Relaxed point defects in Sn2Ge7Si2 (P42/ncm)

Each is one defect in a periodic cell, named by the atoms that it adds and removes. Nearby atoms may have rearranged, and its site needn't be the most stable one. Unless it was free, the lattice is the bulk crystal's, which may come from another functional.

One interstitial Si atom (Ge224Si65Sn64, charge +2), relaxed in r2SCAN:
353
Lattice="11.358 11.358 0 -11.358 11.358 0 0 0 33.5387" pbc="T T T"
Ge -6.158 14.672 1.144
Sn -3.225 13.752 1.24
Sn 0.32 0.336 1.292
Sn 2.328 2.384 1.303
Sn -5.278 6.095 1.274
Sn 0.393 6.109 1.277
Sn 6.123 6.2 1.286
Sn -3.27 8.116 1.272
Sn 2.41 8.127 1.28
Sn 8.177 8.186 1.294
Sn -5.297 11.721 1.271
Sn 0.403 11.792 1.27
Sn 6.08 11.786 1.275
Sn 2.427 13.796 1.276
Sn 8.091 13.801 1.275
Sn 0.422 17.445 1.279
Sn 2.433 19.461 1.278
Ge -4.268 4.272 2.84
Ge 1.396 4.278 2.848
Ge -7.101 7.099 2.844
Ge -1.436 7.117 2.846
Ge 4.246 7.128 2.848
Ge -9.929 9.929 2.845
Ge 1.404 9.959 2.845
Si -7.12 12.752 2.844
Ge 4.252 12.789 2.84
Ge 1.423 15.62 2.845
Ge -1.393 18.468 2.845
Ge -4.253 9.922 2.889
Ge 7.084 9.968 2.851
Ge -1.41 12.772 2.882
Ge 9.908 12.802 2.853
Ge -4.201 15.631 2.86
Si -0.065 2.903 4.203
Si -2.799 5.637 4.195
Si 2.889 5.635 4.188
Si -5.75 8.565 4.216
Si -0.054 8.577 4.194
Si 5.622 8.589 4.202
Si -8.486 11.321 4.204
Si -2.791 11.309 4.217
Si 2.882 11.323 4.194
Si 8.558 11.322 4.214
Si -5.737 14.212 4.186
Si -0.048 14.271 4.211
Si 5.622 14.26 4.194
Si -2.76 17.045 4.239
Si 2.888 16.991 4.201
Si -0.04 19.936 4.22
Ge 1.409 1.441 5.498
Ge -4.263 7.101 5.499
Ge 1.418 7.106 5.488
Ge 7.084 7.124 5.505
Ge -4.257 12.766 5.51
Ge 1.418 12.787 5.498
Ge 7.087 12.796 5.497
Ge 1.424 18.459 5.501
Ge -1.43 4.275 5.629
Ge 4.255 4.261 5.61
Ge -1.415 9.935 5.637
Ge -7.104 9.954 5.631
Ge 4.249 9.957 5.625
Ge 9.934 9.95 5.629
Ge -1.416 15.628 5.643
Ge 4.257 15.625 5.628
Ge 0.021 0.036 6.986
Ge 2.811 2.826 6.984
Ge -5.661 5.712 6.987
Ge 0.021 5.718 6.979
Ge 5.7 5.706 6.978
Ge -2.873 8.498 6.986
Ge 2.809 8.504 6.976
Ge 8.491 8.51 6.992
Ge -5.663 11.388 6.998
Ge 0.023 11.395 6.984
Ge 5.697 11.397 6.982
Ge -2.872 14.185 6.987
Ge 2.812 14.183 6.985
Ge 8.483 14.186 6.984
Ge 0.028 17.079 6.997
Ge 2.805 19.864 6.987
Ge -1.427 1.434 8.397
Ge -4.265 4.27 8.404
Ge 1.415 4.275 8.398
Ge -7.101 7.111 8.4
Ge -1.423 7.107 8.4
Ge 4.249 7.105 8.392
Ge -9.943 9.95 8.403
Ge -4.26 9.944 8.407
Ge 1.415 9.945 8.398
Ge 7.09 9.953 8.401
Ge -7.105 12.791 8.404
Ge -1.424 12.785 8.4
Ge 4.254 12.786 8.402
Ge -4.266 15.627 8.402
Ge 1.419 15.623 8.404
Ge -1.424 18.47 8.406
Ge -0.031 2.878 9.811
Ge -2.817 5.662 9.815
Ge 2.862 5.662 9.815
Ge -5.711 8.556 9.818
Ge -0.033 8.555 9.813
Ge 5.645 8.551 9.808
Ge -8.496 11.341 9.818
Ge -2.816 11.341 9.817
Ge 2.861 11.338 9.814
Ge 8.542 11.342 9.814
Ge -5.712 14.236 9.818
Ge -0.033 14.234 9.814
Ge 5.646 14.235 9.815
Ge -2.817 17.02 9.816
Ge 2.863 17.022 9.815
Ge -0.032 19.918 9.819
Ge 1.413 1.431 11.164
Ge -4.263 7.109 11.165
Ge 1.413 7.107 11.164
Ge 7.09 7.107 11.164
Ge -4.265 12.786 11.166
Ge 1.413 12.785 11.163
Ge 7.092 12.787 11.164
Ge 1.413 18.465 11.165
Ge -1.424 4.268 11.304
Ge 4.253 4.269 11.308
Ge -7.103 9.947 11.308
Ge -1.423 9.946 11.306
Ge 4.253 9.943 11.303
Ge 9.931 9.949 11.307
Ge -1.425 15.624 11.306
Ge 4.255 15.626 11.305
Si 0.048 0.06 12.594
Si 2.783 2.795 12.594
Si -5.631 5.74 12.593
Si 0.048 5.737 12.593
Si 5.727 5.738 12.595
Si -2.895 8.475 12.594
Si 2.784 8.471 12.593
Si 8.462 8.472 12.592
Si -5.632 11.418 12.595
Si 0.048 11.417 12.594
Si 5.727 11.414 12.59
Si -2.896 14.153 12.594
Si 2.783 14.152 12.591
Si 8.463 14.152 12.592
Si 0.047 17.096 12.593
Si 2.782 19.832 12.594
Ge -1.424 1.427 13.945
Ge -4.262 4.267 13.943
Ge 1.416 4.266 13.945
Ge -7.103 7.106 13.944
Ge -1.423 7.106 13.943
Ge 4.255 7.104 13.946
Ge -9.942 9.946 13.946
Ge -4.262 9.946 13.945
Ge 1.417 9.944 13.944
Ge 7.094 9.943 13.944
Ge -7.103 12.785 13.946
Ge -1.423 12.784 13.945
Ge 4.255 12.783 13.941
Ge -4.263 15.624 13.946
Ge 1.416 15.623 13.944
Ge -1.425 18.463 13.945
Sn -0.415 3.259 15.502
Sn -2.426 5.27 15.5
Sn 3.252 5.269 15.502
Sn -6.095 8.939 15.501
Sn -0.415 8.936 15.501
Sn 5.263 8.937 15.502
Sn -8.106 10.949 15.501
Sn -2.427 10.949 15.501
Sn 3.252 10.948 15.5
Sn 8.929 10.948 15.5
Sn -6.095 14.616 15.502
Sn -0.417 14.617 15.501
Sn 5.264 14.614 15.498
Sn -2.428 16.628 15.502
Sn 3.251 16.627 15.499
Sn -0.417 20.295 15.501
Sn 0.413 2.425 18.046
Sn -3.256 6.094 18.047
Sn 2.423 6.093 18.047
Sn -5.267 8.105 18.047
Sn 0.413 8.102 18.046
Sn 6.091 8.103 18.046
Sn -8.935 11.773 18.047
Sn -3.257 11.773 18.047
Sn 2.422 11.772 18.047
Sn 8.102 11.771 18.047
Sn -5.268 13.783 18.045
Sn 0.411 13.783 18.047
Sn 6.091 13.782 18.046
Sn -3.257 17.451 18.047
Sn 2.422 17.451 18.048
Sn 0.411 19.461 18.046
Ge -1.421 1.419 19.601
Ge 1.418 4.258 19.601
Ge -1.421 7.098 19.602
Ge 4.257 7.098 19.601
Ge -4.26 9.938 19.602
Ge 1.417 9.936 19.601
Ge 7.096 9.937 19.602
Ge -7.101 12.777 19.601
Ge -1.423 12.776 19.602
Ge 4.256 12.776 19.603
Ge -4.262 15.616 19.601
Ge 1.418 15.615 19.604
Ge 7.097 15.616 19.601
Ge -1.422 18.455 19.602
Ge 4.257 18.455 19.602
Ge 1.418 21.295 19.601
Si -2.789 2.891 20.954
Si 2.889 2.89 20.954
Si -0.054 5.625 20.953
Si 5.624 5.625 20.953
Si -8.468 8.57 20.954
Si -2.79 8.569 20.954
Si 2.89 8.57 20.953
Si 8.568 8.569 20.954
Si -5.733 11.304 20.953
Si -0.055 11.304 20.953
Si 5.625 11.304 20.954
Si 11.303 11.304 20.953
Si -2.79 14.249 20.953
Si 2.89 14.247 20.956
Si -0.053 16.984 20.954
Si 5.625 16.983 20.954
Ge 1.417 1.418 22.24
Ge -4.261 7.097 22.241
Ge 1.418 7.097 22.24
Ge 7.096 7.096 22.239
Ge -4.26 12.775 22.239
Ge 1.416 12.774 22.242
Ge 7.097 12.776 22.241
Ge 1.419 18.455 22.241
Ge -1.422 4.259 22.383
Ge 4.257 4.257 22.382
Ge -7.1 9.937 22.382
Ge -1.421 9.936 22.382
Ge 4.256 9.937 22.383
Ge 9.936 9.937 22.383
Ge -1.421 15.615 22.382
Ge 4.259 15.614 22.384
Ge 0.024 2.81 23.731
Ge -2.87 5.704 23.733
Ge 2.809 5.704 23.731
Ge -5.654 8.489 23.733
Ge 0.025 8.488 23.732
Ge 5.704 8.489 23.731
Ge -8.549 11.383 23.731
Ge -2.868 11.383 23.732
Ge 2.809 11.383 23.734
Ge 8.488 11.384 23.733
Ge -5.654 14.167 23.73
Ge 0.025 14.168 23.733
Ge 5.705 14.166 23.735
Ge -2.869 17.063 23.73
Ge 2.812 17.062 23.733
Ge 0.025 19.847 23.731
Ge 1.416 4.258 25.145
Ge -1.423 7.098 25.146
Ge 4.256 7.096 25.144
Ge -4.26 9.936 25.146
Ge 1.415 9.935 25.147
Ge 7.095 9.936 25.146
Ge -7.1 12.774 25.144
Ge -1.422 12.774 25.146
Ge 4.255 12.775 25.147
Ge 9.936 12.776 25.147
Ge -4.261 15.614 25.143
Ge 1.42 15.613 25.146
Ge 7.096 15.616 25.148
Ge -1.422 18.454 25.144
Ge 4.26 18.453 25.147
Ge 1.418 21.294 25.146
Ge -2.817 2.863 26.563
Ge 2.863 2.863 26.559
Ge -0.03 5.649 26.563
Ge 5.65 5.649 26.559
Ge -8.493 8.541 26.56
Ge -2.815 8.543 26.565
Ge 2.864 8.541 26.562
Ge 8.543 8.544 26.56
Ge -5.708 11.329 26.562
Ge -0.027 11.33 26.565
Ge 5.651 11.33 26.563
Ge 11.328 11.328 26.562
Ge -2.816 14.223 26.561
Ge 2.866 14.222 26.564
Ge -0.027 17.009 26.559
Ge 5.651 17.008 26.566
Ge 1.416 1.418 27.913
Ge -4.261 7.097 27.918
Ge 1.412 7.101 27.917
Ge 7.096 7.096 27.913
Ge -4.261 12.774 27.916
Ge 1.42 12.776 27.918
Ge 7.093 12.779 27.918
Ge 1.42 18.453 27.914
Ge 4.257 4.255 28.049
Ge -7.098 9.932 28.049
Ge -1.418 15.612 28.047
Ge -1.426 4.262 28.052
Ge -1.421 9.936 28.052
Ge 4.252 9.938 28.051
Ge 9.933 9.936 28.052
Ge 4.257 15.615 28.055
Si 0.043 2.781 29.341
Si 2.787 5.723 29.342
Si -5.632 8.463 29.346
Si 5.732 8.468 29.34
Si -8.576 11.402 29.337
Si -2.894 11.407 29.344
Si 2.788 11.41 29.349
Si 8.463 11.41 29.343
Si -5.634 14.145 29.345
Si 0.053 14.146 29.344
Si -2.887 17.089 29.336
Si 2.787 17.087 29.346
Si 0.05 19.821 29.34
Si -2.896 5.729 29.35
Si 0.047 8.467 29.353
Si 5.727 14.146 29.35
Ge 1.389 4.281 30.692
Ge -1.429 7.101 30.703
Ge 4.228 7.123 30.688
Ge -4.256 9.931 30.697
Ge 1.417 9.941 30.702
Ge 7.089 9.944 30.698
Ge -7.101 12.766 30.693
Ge -1.413 12.769 30.69
Ge 4.254 12.781 30.704
Ge 9.926 12.785 30.7
Ge -4.252 15.613 30.689
Ge 1.425 15.611 30.701
Ge 7.092 15.62 30.705
Ge -1.416 18.449 30.695
Ge 4.262 18.448 30.701
Ge 1.423 21.288 30.696
Sn 5.284 5.292 32.249
Sn 8.931 8.932 32.237
Sn -6.106 10.924 32.241
Sn 10.94 10.943 32.235
Sn -2.411 14.614 32.234
Sn 3.222 3.229 32.255
Sn -2.439 3.253 32.265
Sn -0.431 5.272 32.273
Sn -8.117 8.911 32.26
Sn -2.43 8.934 32.266
Sn 3.247 8.946 32.273
Sn -0.415 10.946 32.264
Sn 5.266 10.955 32.264
Sn 3.252 14.611 32.266
Sn -0.398 16.63 32.262
Sn 5.263 16.623 32.268
